Relaxed crystal structures

NaBC5 (Imm2), relaxed in r2SCAN:
{"group": "Imm2", "cell": {"a": 7.637, "b": 9.061, "c": 4.413}, "sites": [["Na", "4d", 0, 0.2461, 0.01], ["B", "4c", 0.1697, 0, 0.1849], ["C", "2a", 0, 0, 0.3565], ["C", "4c", 0.1677, 0, 0.8399], ["C", "2a", 0, 0, 0.6769], ["C", "4c", 0.3401, 0, 0.357], ["C", "4c", 0.3357, 0, 0.6848], ["C", "2b", 0, 0.5, 0.6906], ["C", "2b", 0, 0.5, 0.3574]]}

NaBC5 (Pm), relaxed in r2SCAN:
{"group": "Pm", "cell": {"a": 7.63, "b": 4.553, "c": 5.098, "beta": 119.9}, "sites": [["Na", "1b", 0.223, 0.5, 0.023], ["Na", "1b", 0.8038, 0.5, 0.0263], ["B", "1a", 0.2941, 0, 0.3663], ["B", "1a", 0.9606, 0, 0.3674], ["C", "1a", 0.0664, 0, 0.1864], ["C", "1a", 0.9598, 0, 0.8626], ["C", "1a", 0.4113, 0, 0.2007], ["C", "1a", 0.7323, 0, 0.1974], ["C", "1a", 0.6265, 0, 0.364], ["C", "1a", 0.3002, 0, 0.8748], ["C", "1a", 0.6242, 0, 0.8672], ["C", "1a", 0.0774, 0, 0.7102], ["C", "1a", 0.4075, 0, 0.709], ["C", "1a", 0.7363, 0, 0.6957]]}

NaBC5 (Pm), relaxed in r2SCAN:
{"group": "Pm", "cell": {"a": 7.637, "b": 4.622, "c": 5.094, "beta": 119.96}, "sites": [["Na", "1b", 0.899, 0.5, 0.557], ["Na", "1b", 0.4412, 0.5, 0.5195], ["B", "1a", 0.269, 0, 0.35], ["B", "1a", 0.9382, 0, 0.3517], ["C", "1a", 0.0436, 0, 0.1727], ["C", "1a", 0.9386, 0, 0.8527], ["C", "1a", 0.3872, 0, 0.1862], ["C", "1a", 0.7104, 0, 0.1841], ["C", "1a", 0.6034, 0, 0.3497], ["C", "1a", 0.2765, 0, 0.8623], ["C", "1a", 0.6028, 0, 0.8561], ["C", "1a", 0.0553, 0, 0.6977], ["C", "1a", 0.3844, 0, 0.6962], ["C", "1a", 0.7145, 0, 0.6849]]}

NaBC5 (Pm), no spin, relaxed in r2SCAN:
{"group": "Pm", "cell": {"a": 7.664, "b": 4.539, "c": 5.073, "beta": 119.85}, "sites": [["Na", "1b", 0.148, 0.5, 0.825], ["Na", "1b", 0.7384, 0.5, 0.8343], ["B", "1a", -0.0128, 0, -0.0143], ["B", "1a", -0.0136, 0, 0.4829], ["C", "1a", 0.2206, 0, 0.1598], ["C", "1a", 0.2202, 0, 0.6583], ["C", "1a", 0.3276, 0, 0.4896], ["C", "1a", 0.3294, 0, 0.9915], ["C", "1a", 0.5431, 0, 0.6514], ["C", "1a", 0.5445, 0, 0.1534], ["C", "1a", 0.6525, 0, 0.4832], ["C", "1a", 0.6525, 0, 0.9853], ["C", "1a", 0.8688, 0, 0.6458], ["C", "1a", 0.8676, 0, 0.1452]]}

NaB3CN2 (Pm), no spin, relaxed in r2SCAN:
{"group": "Pm", "cell": {"a": 7.755, "b": 4.596, "c": 5.158, "beta": 120.1}, "sites": [["Na", "1b", 0.16, 0.5, 0.855], ["Na", "1b", 0.7523, 0.5, 0.873], ["B", "1a", -0.0121, 0, -0.0285], ["B", "1a", -0.0096, 0, 0.475], ["B", "1a", 0.3273, 0, 0.9773], ["B", "1a", 0.3221, 0, 0.4741], ["B", "1a", 0.6532, 0, 0.9764], ["B", "1a", 0.6538, 0, 0.4702], ["C", "1a", 0.2128, 0, 0.138], ["C", "1a", 0.8752, 0, 0.1392], ["N", "1a", 0.2152, 0, 0.6461], ["N", "1a", 0.5448, 0, 0.141], ["N", "1a", 0.5446, 0, 0.6414], ["N", "1a", 0.8748, 0, 0.6362]]}

NaB3CN2 (Pm), no spin, relaxed in r2SCAN:
{"group": "Pm", "cell": {"a": 7.747, "b": 4.518, "c": 5.159, "beta": 120.05}, "sites": [["Na", "1b", 0.154, 0.5, 0.855], ["Na", "1b", 0.7468, 0.5, 0.8017], ["B", "1a", 0.0024, 0, -0.0025], ["B", "1a", 0.0031, 0, 0.4913], ["B", "1a", 0.3375, 0, -0.0071], ["B", "1a", 0.3385, 0, 0.4992], ["B", "1a", 0.6703, 0, 1.0001], ["B", "1a", 0.664, 0, 0.4859], ["C", "1a", 0.2278, 0, 0.1646], ["C", "1a", 0.8883, 0, 0.6576], ["N", "1a", 0.227, 0, 0.6609], ["N", "1a", 0.5569, 0, 0.1556], ["N", "1a", 0.5597, 0, 0.667], ["N", "1a", 0.8887, 0, 0.1606]]}

NaB3CN2 (Amm2), relaxed in r2SCAN:
{"group": "Amm2", "cell": {"a": 4.541, "b": 7.738, "c": 4.466}, "sites": [["Na", "2b", 0.5, 0, 0.012], ["C", "2a", 0, 0, 0.3235], ["B", "2a", 0, 0, 0.6604], ["B", "4d", 0, 0.1701, 0.1579], ["N", "4d", 0, 0.1657, 0.8262]]}
